Relaxed surfaces of KGd3HfMgO8 (P-421m)

Miller indices refer to the conventional cell with roughly a = 5.6 Å, c = 25.0 Å. A slab's termination, or an adsorbate's site, needn't be the most stable one. Unless it was free, the lattice is the bulk crystal's, which may come from another functional.

A (001) slab (12 Gd, 4 Hf, 4 K, 4 Mg and 32 O atoms), relaxed in r2SCAN with the first 36 atoms held:
56
Lattice="5.5753 0 0 0 5.5753 0 0 0 38.3069" pbc="T T F"
Gd 1.538 1.249 12.08
Gd 4.037 4.326 12.08
O 3.826 1.039 12.594
O 1.749 4.537 12.594
O 1.03 1.757 14.158
O 4.545 3.818 14.158
Gd 4.306 1.518 14.676
Gd 1.27 4.057 14.676
O 2.788 0 15.859
O 0 0 16.268
Mg 1.396 1.392 16.264
O 2.788 2.788 16.268
Mg 4.18 4.183 16.264
O 0 2.788 16.664
Gd 4.063 1.275 17.857
Gd 1.513 4.3 17.857
O 1.76 1.028 18.371
O 3.816 4.547 18.371
O 4.547 1.76 19.936
O 1.028 3.816 19.936
Gd 1.275 1.513 20.45
Gd 4.3 4.063 20.45
O 2.788 0 21.643
O 0 0 22.038
Mg 4.183 1.396 22.043
O 2.788 2.788 22.038
Mg 1.392 4.18 22.043
O 0 2.788 22.448
Gd 1.518 1.27 23.631
Gd 4.057 4.306 23.631
O 3.818 1.03 24.149
O 1.757 4.545 24.149
O 1.039 1.749 25.713
O 4.537 3.826 25.713
Gd 4.326 1.538 26.227
Gd 1.249 4.037 26.227
K 1.451 1.337 7.777
K 4.125 4.238 7.778
O 4.331 1.542 8.185
O 1.245 4.032 8.186
Hf 4.225 1.437 10.08
Hf 1.351 4.138 10.08
O 2.788 0 10.243
O 2.788 2.788 10.65
O 0 0 10.65
O 0 2.788 10.889
O 2.788 0 27.419
O 0 0 27.657
O 2.788 2.787 27.657
O 0 2.788 28.064
Hf 1.437 1.35 28.227
Hf 4.138 4.225 28.227
O 1.542 1.244 30.122
O 4.033 4.33 30.122
K 4.238 1.45 30.53
K 1.337 4.125 30.53

A (110) slab (36 Gd, 12 Hf, 12 K, 12 Mg and 96 O atoms), relaxed in r2SCAN with the first 56 atoms held:
168
Lattice="7.8846 0 0 0 25.031 0 0 0 25.9332" pbc="T T F"
Gd 4.11 1.296 11.722
Gd 7.717 1.296 11.722
O 1.971 2.489 11.722
O 5.913 3.295 11.722
Gd 0.176 4.477 11.722
Gd 3.767 4.477 11.722
O 4.445 6.559 11.722
O 7.382 6.559 11.722
O 1.971 8.256 11.722
O 5.913 8.912 11.722
Hf 0.065 9.069 11.722
Hf 3.878 9.069 11.722
O 0.222 10.966 11.722
O 3.721 10.966 11.722
K 0.131 13.658 11.722
K 3.812 13.658 11.722
O 1.971 16.119 11.722
O 5.913 16.775 11.722
Gd 0.204 17.957 11.722
Gd 3.738 17.957 11.722
O 4.457 20.035 11.722
O 7.37 20.035 11.722
O 1.971 21.736 11.722
Mg 0.002 22.141 11.722
Mg 3.94 22.141 11.722
O 5.913 22.542 11.722
O 0.517 24.248 11.722
O 3.425 24.248 11.722
O 5.913 0.783 13.176
O 1.971 4.996 13.179
O 1.971 18.472 13.191
Gd 5.913 7.074 13.489
O 5.913 14.065 13.472
Gd 5.913 20.554 13.518
Gd 1.971 23.735 13.525
K 5.913 11.373 13.563
Hf 5.913 15.962 13.629
O 0 2.885 13.693
Mg 1.971 2.89 13.696
O 3.942 2.885 13.693
Mg 5.913 2.89 13.691
O 0 8.501 13.693
O 3.942 8.501 13.693
O 0 16.53 13.693
O 3.942 16.53 13.693
O 0 22.146 13.693
O 3.942 22.146 13.693
K 1.971 11.373 13.824
Hf 1.971 15.962 13.758
Gd 1.971 7.074 13.898
O 1.971 14.065 13.915
Gd 1.971 20.554 13.869
Gd 5.913 23.735 13.862
O 1.971 0.783 14.211
O 5.913 4.996 14.208
O 5.913 18.472 14.196
O 5.898 8.453 7.539
O 1.868 8.723 7.547
O 5.842 2.683 7.595
O 1.878 3.332 7.595
O 5.916 16.369 7.673
Hf 3.927 8.994 7.754
Hf 7.791 9.162 7.778
O 4.002 10.875 7.807
O 7.706 11.021 7.843
K 4.058 13.494 7.777
K 7.744 13.62 7.779
O 1.96 16.817 7.785
Mg 3.902 21.916 7.848
Mg 7.849 22.095 7.826
Gd 3.751 1.349 7.928
Gd 7.688 4.422 7.94
O 1.962 22.265 7.911
O 3.586 6.684 8.037
Gd 4.031 17.867 7.981
Gd 7.774 17.884 7.997
O 5.857 21.926 7.953
O 7.501 24.172 7.953
Gd 7.633 1.138 8.131
Gd 3.748 4.619 8.143
O 0.118 19.948 8.24
O 3.718 19.913 8.21
O 4.074 24.446 8.366
O 0.069 6.426 8.451
O 1.767 0.911 9.101
O 5.687 4.94 9.25
O 1.972 14.023 9.398
O 5.897 18.307 9.364
Gd 1.915 7.149 9.525
K 1.962 11.336 9.586
Gd 1.915 20.555 9.617
Gd 5.869 23.595 9.578
O 3.911 2.686 9.748
Mg 1.914 2.824 9.743
O 3.928 8.672 9.704
O 7.867 8.735 9.7
Hf 1.965 15.926 9.654
Hf 5.903 15.973 9.727
Gd 2.014 23.713 9.73
Mg 5.864 2.974 9.767
O 7.865 3.164 9.76
Gd 5.949 7.066 9.842
K 5.861 11.291 9.834
O 5.892 14.045 9.772
O 0.002 16.435 9.788
O 3.924 16.451 9.789
Gd 5.924 20.462 9.791
O 0.013 22.18 9.799
O 3.907 22.155 9.803
O 6.224 0.913 9.993
O 2.272 4.939 10.01
O 1.949 18.368 10.232
O 5.865 2.494 15.64
O 3.405 6.595 15.634
O 0.452 6.679 15.576
O 5.903 8.248 15.636
Gd 0.186 1.375 15.694
O 1.924 3.185 15.655
Gd 4.141 4.469 15.676
O 1.961 8.972 15.701
Hf 3.971 9.021 15.747
Hf 7.833 9.049 15.716
K 3.99 13.66 15.708
K 7.82 13.698 15.741
O 5.886 16.128 15.718
O 1.985 16.664 15.706
Gd 4.171 17.927 15.729
O 0.464 20.063 15.652
O 3.45 20.05 15.69
O 5.912 21.696 15.67
Mg 3.943 22.11 15.653
Mg 7.87 22.152 15.663
O 1.964 22.481 15.684
O 4.39 24.133 15.652
O 7.364 24.176 15.736
O 4.135 10.935 15.826
O 7.681 10.969 15.785
Gd 7.692 17.92 15.798
Gd 3.744 1.346 15.864
Gd 7.739 4.526 15.871
O 1.947 0.539 17.141
O 5.895 5.086 17.138
O 5.918 18.642 17.1
Gd 1.919 20.352 17.327
Gd 5.806 23.916 17.341
Gd 1.897 7.072 17.354
O 7.827 2.715 17.481
O 3.85 3.066 17.464
K 1.967 11.525 17.454
O 1.985 14.239 17.477
Gd 5.941 20.695 17.55
Gd 1.994 23.584 17.541
Mg 5.83 2.69 17.641
Gd 5.929 7.16 17.594
Hf 1.96 16.137 17.622
Mg 1.88 3.231 17.667
O 4.031 8.339 17.708
O 7.797 8.407 17.692
K 5.914 11.347 17.746
O 5.844 13.921 17.693
Hf 5.873 15.781 17.662
O 1.407 5.124 17.766
O 7.783 16.375 17.759
O 3.989 16.519 17.792
O 1.753 18.37 17.757
O 0.035 22.007 17.815
O 3.984 22.103 17.805
O 5.362 0.751 17.857

A (113) slab (36 Gd, 12 Hf, 12 K, 12 Mg and 96 O atoms), relaxed in r2SCAN with the first 64 atoms held:
168
Lattice="7.8846 0 0 3.9423 27.6844 0 0 0 26.2534" pbc="T T F"
O 5.913 24.803 11.127
O 4.445 3.404 11.344
O 7.382 3.404 11.344
K 1.971 8.655 11.501
O 5.913 16.487 11.541
O 3.942 26.925 11.557
Mg 5.913 26.928 11.561
O 7.885 26.925 11.557
Mg 9.856 26.93 11.557
K 5.913 8.543 11.737
Gd 5.913 18.659 11.817
O 3.425 22.766 11.772
O 8.402 22.766 11.772
O 5.913 13.732 11.864
O 1.971 1.368 11.994
O 1.971 4.939 12.069
O 9.856 14.325 12.144
Gd 9.856 18.509 12.135
O 5.913 5.532 12.35
Hf 3.878 5.674 12.417
Hf 7.949 5.674 12.417
O 1.971 11.128 12.568
Gd 4.147 15.394 12.649
Gd 7.68 15.394 12.649
O 3.942 20.023 12.656
O 7.885 20.023 12.656
Gd 4.11 24.646 12.66
Gd 7.717 24.646 12.66
O 5.913 0.929 12.924
O 5.913 10.938 12.969
Gd 5.913 3.115 13.162
O 3.721 7.389 13.227
O 8.106 7.389 13.227
Gd 9.856 21.532 13.183
O 9.856 25.724 13.17
Gd 1.971 2.94 13.531
Hf 1.971 12.775 13.521
O 3.428 17.273 13.537
O 8.399 17.273 13.537
Gd 5.913 21.388 13.487
O 5.913 26.453 13.514
Hf 5.913 12.72 13.637
O 3.942 13.262 13.822
O 7.885 13.262 13.822
O 5.913 23.561 13.756
O 3.942 4.318 13.956
O 7.885 4.318 13.956
Gd 8.06 27.522 14.019
Gd 11.651 27.522 14.019
O 5.913 15.232 14.197
O 5.913 18.811 14.264
K 3.812 9.822 14.377
K 8.015 9.822 14.377
Mg 3.945 19.177 14.437
Mg 7.882 19.177 14.437
O 9.856 19.539 14.608
O 9.856 23.119 14.691
O 0.502 1.72 14.909
O 3.44 1.72 14.909
K 5.913 6.971 15.065
O 3.942 25.24 15.121
Mg 5.913 25.246 15.121
O 7.885 25.24 15.121
Mg 9.856 25.244 15.126
O 3.935 0.378 7.91
O 7.831 0.595 7.985
Mg 1.961 0.857 8.035
Mg 5.85 1.131 8.049
K 5.944 10.489 7.992
O 9.859 18.197 8.047
K 1.964 10.466 8.081
O 2.086 6.693 8.214
O 5.812 6.741 8.303
O 9.856 15.459 8.39
O 7.879 4.84 8.577
Hf 7.879 7 8.63
O 5.916 16.145 8.602
Gd 9.876 20.207 8.559
O 5.259 2.828 8.781
Hf 3.943 7.244 8.798
O 7.885 8.933 8.766
Gd 5.926 20.032 8.818
O 4.007 21.304 8.786
O 7.862 21.275 8.778
O 4.001 24.198 8.848
O 7.779 24.159 8.866
O 5.919 12.76 9.081
Gd 3.657 16.887 9.054
Gd 8.176 16.887 9.056
Gd 3.803 26.301 9.249
O 1.976 2.455 9.292
Gd 7.927 26.265 9.291
O 3.955 9.034 9.406
O 1.963 12.461 9.541
Gd 5.877 23.257 9.572
O 5.856 27.262 9.582
Gd 1.802 4.618 9.676
Gd 5.947 4.494 9.811
Gd 9.833 23.298 9.838
O 5.942 0.333 9.885
Hf 5.914 14.504 9.855
Hf 9.857 14.299 10.004
O 4.441 18.838 10.016
O 7.389 18.832 10.034
Gd 3.915 1.621 10.317
O 3.879 6.007 10.309
O 3.936 14.89 10.291
O 7.893 14.89 10.293
O 9.838 25.339 10.311
Gd 8.087 1.491 10.466
O 8.074 6.529 10.523
O 9.859 16.924 10.695
O 9.86 20.511 10.729
K 4.082 11.626 10.794
K 7.734 11.661 10.794
O 5.919 21.18 10.837
Mg 3.925 20.896 10.864
Mg 7.91 20.894 10.857
O 9.857 14.64 15.016
O 4.371 21.157 15.111
O 7.288 21.157 15.246
K 1.936 6.834 15.348
O 1.966 11.76 15.398
Gd 9.864 16.84 15.407
O 5.879 3.367 15.602
Gd 5.911 16.897 15.611
O 9.981 27.346 15.642
O 5.914 12.578 15.794
O 1.947 3.877 15.866
Hf 7.795 4.042 16.045
Hf 3.971 4.086 16.05
Gd 3.685 13.793 16.213
Gd 8.136 13.815 16.208
Gd 8.141 22.913 16.191
O 5.91 9.392 16.331
O 3.938 18.574 16.3
O 7.924 18.671 16.36
O 7.808 15.893 16.538
Gd 3.742 22.719 16.513
O 4.109 5.87 16.643
O 4.039 15.857 16.559
Gd 1.932 1.643 16.736
O 7.657 5.82 16.662
Gd 5.788 19.927 16.733
Gd 9.89 19.697 16.862
O 5.833 27.096 16.914
O 1.956 9.269 16.992
Gd 5.81 1.553 17.115
Hf 5.91 11.108 17.115
O 6.452 24.284 17.091
O 9.807 24.754 17.12
Hf 1.96 11.205 17.285
O 9.696 21.819 17.262
Gd 7.769 25.93 17.422
Gd 11.3 26.278 17.358
O 7.802 2.522 17.483
O 3.909 2.606 17.504
O 1.96 13.32 17.53
O 4.026 11.374 17.74
O 7.786 11.37 17.754
O 4.822 21.424 17.813
K 4.003 8.04 17.899
K 7.803 8.012 17.898
Mg 3.955 17.341 17.871
Mg 7.882 17.383 17.852
O 5.911 17.734 17.951
O 9.87 17.67 17.984
O 9.694 27.345 18.298

A (111) slab (36 Gd, 12 Hf, 12 K, 12 Mg and 96 O atoms), relaxed in r2SCAN with the first 61 atoms held:
168
Lattice="7.8846 0 0 3.9423 25.3395 0 0 0 27.0579" pbc="T T F"
O 5.913 21.347 11.409
K 5.913 10.029 11.489
K 1.971 9.988 11.748
O 8.402 23.033 11.674
O 11.309 23.033 11.674
O 5.913 12.702 11.818
Gd 4.11 25.087 11.998
Gd 7.717 25.087 11.998
O 5.913 0.925 12.183
O 9.856 17.098 12.226
O 1.971 1.721 12.309
O 1.971 12.633 12.256
Hf 5.913 14.551 12.269
Hf 9.856 14.531 12.396
O 3.942 15.102 12.421
O 7.885 15.102 12.421
Gd 4.118 2.889 12.493
Gd 7.709 2.889 12.493
O 3.44 4.946 12.817
O 8.387 4.946 12.817
Gd 5.913 19.104 12.873
O 5.913 6.622 13.081
O 1.971 7.27 13.183
Hf 4.007 7.425 13.207
Hf 7.82 7.425 13.207
O 5.913 16.942 13.219
Gd 9.856 19.05 13.22
O 3.942 20.65 13.294
O 7.885 20.65 13.294
Gd 9.856 22.245 13.376
O 5.913 24.353 13.354
O 4.164 9.299 13.502
O 7.663 9.299 13.502
Gd 5.913 22.193 13.708
K 4.073 11.958 13.921
K 7.754 11.958 13.921
O 5.913 3.175 14.012
Mg 1.971 1.015 14.19
O 3.942 1.01 14.192
Mg 5.913 1.014 14.195
O 7.885 1.01 14.192
O 5.913 14.389 14.304
O 9.856 15.037 14.406
O 9.856 24.192 14.376
Gd 1.971 5.179 14.642
Gd 4.147 16.205 14.59
Gd 7.68 16.205 14.59
O 3.428 18.258 14.913
O 8.399 18.258 14.913
O 1.971 3.015 15.028
Gd 5.913 5.116 15.046
O 3.942 6.557 15.066
O 7.885 6.557 15.066
O 5.913 19.938 15.178
Mg 3.945 20.338 15.241
Mg 7.882 20.338 15.241
O 9.856 20.734 15.303
K 1.971 9.415 15.384
K 5.913 9.375 15.642
O 4.46 22.42 15.569
O 7.367 22.42 15.569
K 5.905 10.935 7.81
O 6.834 23.594 7.865
O 9.761 13.281 8.024
O 1.774 1.685 8.134
O 5.866 2.267 8.22
Gd 7.587 0.419 8.261
O 5.94 13.448 8.321
Gd 3.491 0.104 8.4
Hf 9.808 15.08 8.383
O 3.867 15.607 8.391
O 7.901 15.8 8.376
Hf 5.906 15.339 8.483
O 3.801 23.767 8.745
Gd 3.726 3.417 8.769
O 5.668 17.572 8.795
O 5.783 7.622 8.893
Gd 7.663 3.571 8.981
O 1.937 7.429 8.978
O 7.503 5.615 9.202
Hf 7.839 7.889 9.234
Hf 3.855 8.046 9.291
Gd 9.914 19.727 9.318
O 3.964 20.987 9.264
O 8.126 21.094 9.267
O 7.749 9.767 9.397
O 9.863 17.612 9.383
O 9.4 25.034 9.409
O 3.909 9.896 9.518
Gd 5.908 19.471 9.47
Gd 5.652 22.788 9.475
O 4.005 5.289 9.576
K 8 12.496 9.816
K 3.8 12.601 9.784
Gd 9.855 22.891 9.878
O 1.73 3.713 10.082
O 7.801 1.384 10.236
Mg 5.795 1.527 10.284
Mg 1.875 1.701 10.344
O 3.868 1.88 10.318
O 6.133 24.928 10.278
O 9.824 15.011 10.376
O 5.934 15.532 10.467
Gd 3.784 16.792 10.55
Gd 8.101 16.784 10.635
O 6.184 3.584 10.834
Gd 5.852 5.846 10.778
Gd 1.999 5.727 11.077
O 3.944 7.394 11.146
O 7.83 7.357 11.135
O 4.418 18.875 11.107
O 7.414 18.878 11.064
O 9.882 20.598 11.328
Mg 7.876 20.982 11.329
Mg 3.969 20.929 11.368
O 1.969 12.069 15.913
Gd 8.085 24.534 15.98
O 1.931 0.42 16.098
O 5.874 1.064 16.178
Hf 9.857 13.968 16.225
O 5.913 16.423 16.173
Gd 11.681 24.457 16.186
O 5.919 11.979 16.311
Hf 5.916 13.894 16.316
O 3.955 14.42 16.273
O 7.875 14.425 16.274
Gd 8.091 2.254 16.451
O 4.404 4.477 16.619
Gd 3.775 2.277 16.671
O 7.352 4.396 16.651
Gd 9.857 18.423 16.846
O 9.859 16.228 16.915
O 1.963 6.06 16.959
O 5.908 6.719 17.069
Hf 3.891 6.824 17.14
Gd 5.923 18.527 17.062
Hf 7.919 6.805 17.162
O 3.914 20.226 17.214
O 7.943 20.223 17.218
Gd 5.864 21.744 17.243
O 9.828 23.702 17.325
O 3.843 8.731 17.417
Gd 9.865 21.561 17.389
O 7.975 8.706 17.456
K 3.781 11.288 17.766
K 8.051 11.271 17.767
O 3.855 0.306 17.949
O 7.834 0.657 18.012
O 1.944 2.839 17.978
O 5.361 23.588 17.958
Mg 1.89 0.137 18.116
Mg 5.836 0.655 18.166
Gd 3.84 15.589 18.226
Gd 7.994 15.583 18.23
O 9.858 14.097 18.341
O 5.916 14.526 18.305
O 4.012 17.696 18.285
O 7.825 17.691 18.288
Gd 5.849 4.535 18.403
O 5.373 2.56 18.558
Gd 1.981 4.748 18.789
O 3.945 5.905 18.998
O 7.89 5.856 19.003
O 5.92 19.853 19.042
Mg 3.941 19.538 19.064
Mg 7.901 19.536 19.06
O 9.865 19.913 19.116
K 5.902 8.013 19.433

A (111) slab (36 Gd, 12 Hf, 12 K, 12 Mg and 96 O atoms), relaxed in r2SCAN with the first 63 atoms held:
168
Lattice="7.8846 0 0 3.9423 25.3395 0 0 0 27.1308" pbc="T T F"
O 5.913 3.628 11.525
Gd 1.971 5.729 11.542
O 3.942 7.171 11.562
O 7.885 7.171 11.562
O 9.856 20.552 11.674
Mg 3.94 20.952 11.737
Mg 7.887 20.952 11.737
O 5.913 21.347 11.8
K 5.913 10.029 11.88
K 1.971 9.988 12.138
O 8.402 23.033 12.065
O 11.309 23.033 12.065
O 5.913 12.702 12.209
Gd 4.11 25.087 12.389
Gd 7.717 25.087 12.389
O 5.913 0.925 12.574
O 1.971 12.633 12.647
O 9.856 17.098 12.617
O 1.971 1.721 12.699
Hf 5.913 14.551 12.659
Hf 9.856 14.531 12.787
O 3.942 15.102 12.811
O 7.885 15.102 12.811
Gd 4.118 2.889 12.883
Gd 7.709 2.889 12.883
O 3.44 4.946 13.207
O 8.387 4.946 13.207
Gd 5.913 19.104 13.264
O 5.913 6.622 13.471
O 1.971 7.27 13.573
Hf 4.007 7.425 13.598
Hf 7.82 7.425 13.598
O 5.913 16.942 13.61
Gd 9.856 19.05 13.611
O 3.942 20.65 13.685
O 7.885 20.65 13.685
O 5.913 24.353 13.745
Gd 9.856 22.245 13.766
O 4.164 9.299 13.893
O 7.663 9.299 13.893
Gd 5.913 22.193 14.098
K 4.073 11.958 14.312
K 7.754 11.958 14.312
O 5.913 3.175 14.403
Mg 1.971 1.015 14.581
O 3.942 1.01 14.583
Mg 5.913 1.014 14.586
O 7.885 1.01 14.583
O 5.913 14.389 14.695
O 9.856 15.037 14.797
O 9.856 24.192 14.767
Gd 1.971 5.179 15.033
Gd 4.147 16.205 14.981
Gd 7.68 16.205 14.981
O 3.428 18.258 15.304
O 8.399 18.258 15.304
O 1.971 3.015 15.419
Gd 5.913 5.116 15.436
O 3.942 6.557 15.457
O 7.885 6.557 15.457
O 5.913 19.938 15.569
Mg 3.945 20.338 15.632
Mg 7.882 20.338 15.632
O 5.913 21.307 7.947
O 9.854 21.324 7.887
Mg 3.936 21.658 7.92
Mg 7.89 21.655 7.922
K 1.978 10.675 8.217
O 1.975 1.708 8.441
K 5.903 10.813 8.427
O 2.063 13.162 8.466
O 5.912 2.453 8.684
O 5.892 13.391 8.723
O 7.973 15.511 8.722
O 3.919 15.715 8.694
O 4.068 23.496 8.691
O 7.76 23.489 8.705
Hf 9.905 15.019 8.783
Gd 0.122 0.227 8.865
Gd 3.825 0.223 8.867
Hf 5.924 15.314 8.85
O 6.186 17.501 9.142
Gd 3.923 3.519 9.182
Gd 7.9 3.521 9.184
O 1.97 7.354 9.247
O 5.913 7.709 9.247
O 4.25 5.499 9.635
O 7.575 5.5 9.635
Gd 9.857 19.696 9.649
Hf 3.927 7.782 9.668
Hf 7.899 7.785 9.667
O 9.846 17.535 9.723
O 3.844 9.699 9.765
O 7.981 9.702 9.754
Gd 5.946 19.452 9.777
O 3.911 21.006 9.764
O 7.909 20.987 9.763
O 9.858 25.111 9.777
Gd 5.907 22.644 9.927
Gd 9.859 22.851 10.156
O 1.971 3.762 10.401
K 3.904 12.692 10.408
K 7.936 12.752 10.355
O 5.909 24.983 10.441
Mg 5.914 1.61 10.704
O 3.939 1.674 10.659
O 7.888 1.677 10.658
Mg 1.971 1.776 10.755
O 9.898 14.955 10.751
O 5.887 15.479 10.828
Gd 8.038 16.808 10.941
Gd 3.72 16.789 11.039
Gd 5.913 5.769 11.28
O 4.427 18.84 11.423
O 7.414 18.859 11.468
O 9.853 20.726 15.59
O 4.415 22.401 15.749
K 1.958 9.314 15.836
O 7.362 22.445 15.809
K 5.915 9.251 16.161
O 1.966 12.049 16.262
Gd 8.072 24.565 16.371
O 1.94 0.39 16.454
O 5.91 16.47 16.461
Gd 11.677 24.481 16.535
O 5.873 1.019 16.558
Hf 9.853 13.93 16.624
O 3.959 14.413 16.647
O 7.864 14.415 16.647
O 5.914 11.951 16.68
Hf 5.912 13.852 16.705
Gd 8.095 2.278 16.86
O 7.346 4.365 17.008
O 4.404 4.458 16.968
Gd 3.81 2.314 17.081
Gd 9.849 18.32 17.24
O 1.959 6.031 17.314
O 9.851 16.177 17.279
O 5.907 6.69 17.416
Gd 5.906 18.434 17.467
Gd 5.855 21.773 17.474
Hf 3.892 6.834 17.569
Hf 7.914 6.818 17.593
O 3.725 8.728 17.643
O 9.831 23.648 17.64
O 8.094 8.707 17.682
O 3.916 20.337 17.677
O 7.948 20.36 17.696
Gd 9.864 21.567 17.673
K 3.794 11.163 18.234
K 8.03 11.156 18.24
O 5.389 23.599 18.215
O 3.876 0.28 18.347
O 7.821 0.612 18.381
O 1.949 2.728 18.356
Mg 1.898 0.179 18.475
O 4.031 17.615 18.462
O 7.785 17.617 18.456
Mg 5.841 0.695 18.563
Gd 3.831 15.545 18.625
Gd 7.989 15.547 18.625
O 9.853 14.056 18.713
O 5.911 14.53 18.664
Gd 5.852 4.612 18.826
O 5.395 2.593 18.901
Gd 1.975 4.703 19.149
O 3.887 5.814 19.351
O 7.929 5.759 19.355

A (112) slab (36 Gd, 12 Hf, 12 K, 12 Mg and 96 O atoms), relaxed in r2SCAN with the first 60 atoms held:
168
Lattice="7.8846 0 0 0 26.2434 0 0 0 26.8118" pbc="T T F"
O 0 4.555 11.511
O 3.942 4.555 11.511
Gd 1.971 17.183 11.54
O 1.971 24.472 11.585
O 5.913 25.24 11.827
O 5.913 12.413 11.92
O 0 18.754 11.851
O 3.942 18.754 11.851
O 1.971 13.039 12.117
Gd 0.176 0.125 12.183
Gd 3.767 0.125 12.183
K 1.971 7.334 12.25
Gd 1.971 20.32 12.168
K 5.913 7.255 12.499
Gd 4.147 14.167 12.472
Gd 7.68 14.167 12.472
Gd 5.913 20.219 12.488
O 5.913 22.408 12.459
O 4.445 2.111 12.808
O 7.382 2.111 12.808
O 1.971 9.929 12.972
O 0.514 16.149 13.097
O 3.428 16.149 13.097
O 1.971 3.729 13.318
O 5.913 9.796 13.395
O 1.971 22.097 13.446
O 5.913 4.355 13.515
Hf 0.065 4.505 13.562
Hf 3.878 4.505 13.562
O 5.913 17.771 13.608
O 0 24.257 13.584
Mg 1.971 24.261 13.588
O 3.942 24.257 13.584
Mg 5.913 24.263 13.583
O 1.971 0.182 13.728
Hf 1.971 11.69 13.692
Mg 3.945 18.157 13.73
Mg 7.882 18.157 13.73
Hf 5.913 11.652 13.815
O 1.971 18.539 13.85
O 0 12.213 13.924
O 3.942 12.213 13.924
O 5.913 14.216 14.028
O 0.222 6.314 14.132
O 3.721 6.314 14.132
O 4.46 20.167 14.363
O 7.367 20.167 14.363
Gd 5.913 2.071 14.648
O 5.913 26.116 14.709
K 0.131 8.881 14.941
K 3.812 8.881 14.941
Gd 1.971 1.948 15.038
O 1.971 13.914 14.986
Gd 1.971 16.104 14.965
Gd 0.168 22.15 14.987
Gd 3.774 22.15 14.987
O 0 3.37 15.272
O 3.942 3.37 15.272
Gd 5.913 15.998 15.3
O 5.913 23.288 15.346
O 5.97 0.307 7.858
Gd 5.911 18.43 8.021
O 7.455 20.052 8.022
O 2.013 0.381 8.079
O 4.28 20.084 8.084
O 1.973 13.951 8.235
O 5.912 14.252 8.422
Gd 3.99 1.125 8.617
Gd 0.039 1.112 8.664
K 5.933 8.327 8.726
K 1.993 8.34 8.885
Gd 0.106 15.131 8.884
Gd 3.836 15.131 8.887
Gd 2.093 21.239 8.863
Gd 5.904 21.402 8.919
O 5.93 5.259 9.128
O 2.453 23.234 9.111
O 1.999 5.456 9.208
O 4.455 17.253 9.309
O 7.368 17.258 9.28
O 0.252 3.208 9.38
O 3.785 3.169 9.435
O 5.914 10.913 9.35
Mg 2.018 25.154 9.537
Hf 3.979 5.388 9.701
Hf 7.883 5.377 9.689
O 1.975 10.908 9.731
O 5.918 23.373 9.705
Mg 5.938 25.427 9.78
Hf 5.914 12.71 9.88
Mg 0.065 19.262 9.918
O 0.056 25.406 9.928
Hf 1.971 12.758 9.994
O 1.974 19.058 10.002
Mg 3.894 19.213 9.95
O 3.946 25.569 9.978
O 6.018 1.224 10.14
O 4.036 7.29 10.191
O 7.84 7.289 10.169
O 3.952 13.317 10.202
O 7.876 13.313 10.199
O 5.922 19.48 10.153
O 1.966 15.441 10.325
O 0.408 21.318 10.549
O 3.592 21.212 10.667
Gd 1.983 3.163 10.908
O 1.926 1.061 10.968
Gd 3.988 23.402 11.074
Gd 5.918 3.04 11.23
K 4.05 9.995 11.17
K 7.786 9.991 11.164
O 5.919 15.12 11.222
Gd 7.723 23.417 11.222
Gd 5.922 17.282 11.286
O 4.05 17.438 15.53
O 7.777 17.406 15.53
O 1.975 23.869 15.517
O 1.94 11.021 15.671
O 5.934 11.534 15.855
Gd 5.912 19.07 15.907
Gd 4.149 25.235 15.851
K 5.909 6.117 16.01
Gd 7.794 25.243 15.998
Gd 1.987 19.107 16.134
K 1.953 6.002 16.275
Gd 0.268 12.946 16.347
O 0.425 1 16.441
Gd 3.762 12.953 16.435
O 3.435 0.894 16.47
O 7.455 15.003 16.938
O 4.344 15.075 16.915
O 1.999 21.221 16.892
O 5.899 2.579 17.033
O 5.933 8.751 17.167
O 7.845 22.845 17.222
O 1.965 3.116 17.258
O 7.758 19.362 17.342
O 3.94 22.979 17.286
Hf 3.973 3.346 17.384
Hf 7.833 3.348 17.366
O 1.876 8.565 17.361
Mg 0.003 17.168 17.448
O 1.971 17.235 17.355
Mg 3.941 17.168 17.444
O 4.079 19.369 17.352
Mg 1.947 23.403 17.361
Mg 5.909 23.268 17.451
O 5.914 25.25 17.483
Hf 1.94 10.488 17.584
Hf 5.896 10.641 17.605
O 1.993 12.731 17.652
O 4.13 5.177 17.773
O 7.676 5.18 17.751
O 5.916 17.095 17.812
O 3.896 10.645 18.052
O 7.866 10.857 18.063
O 5.639 12.812 18.084
O 1.532 25.121 18.064
Gd 1.921 0.942 18.313
Gd 5.89 14.838 18.419
Gd 5.916 0.966 18.53
Gd 0.069 21.097 18.482
Gd 3.845 21.124 18.471
K 7.754 7.537 18.63
K 3.993 7.613 18.554
O 5.905 21.637 18.758
O 3.998 1.946 18.967
O 7.813 1.988 18.975
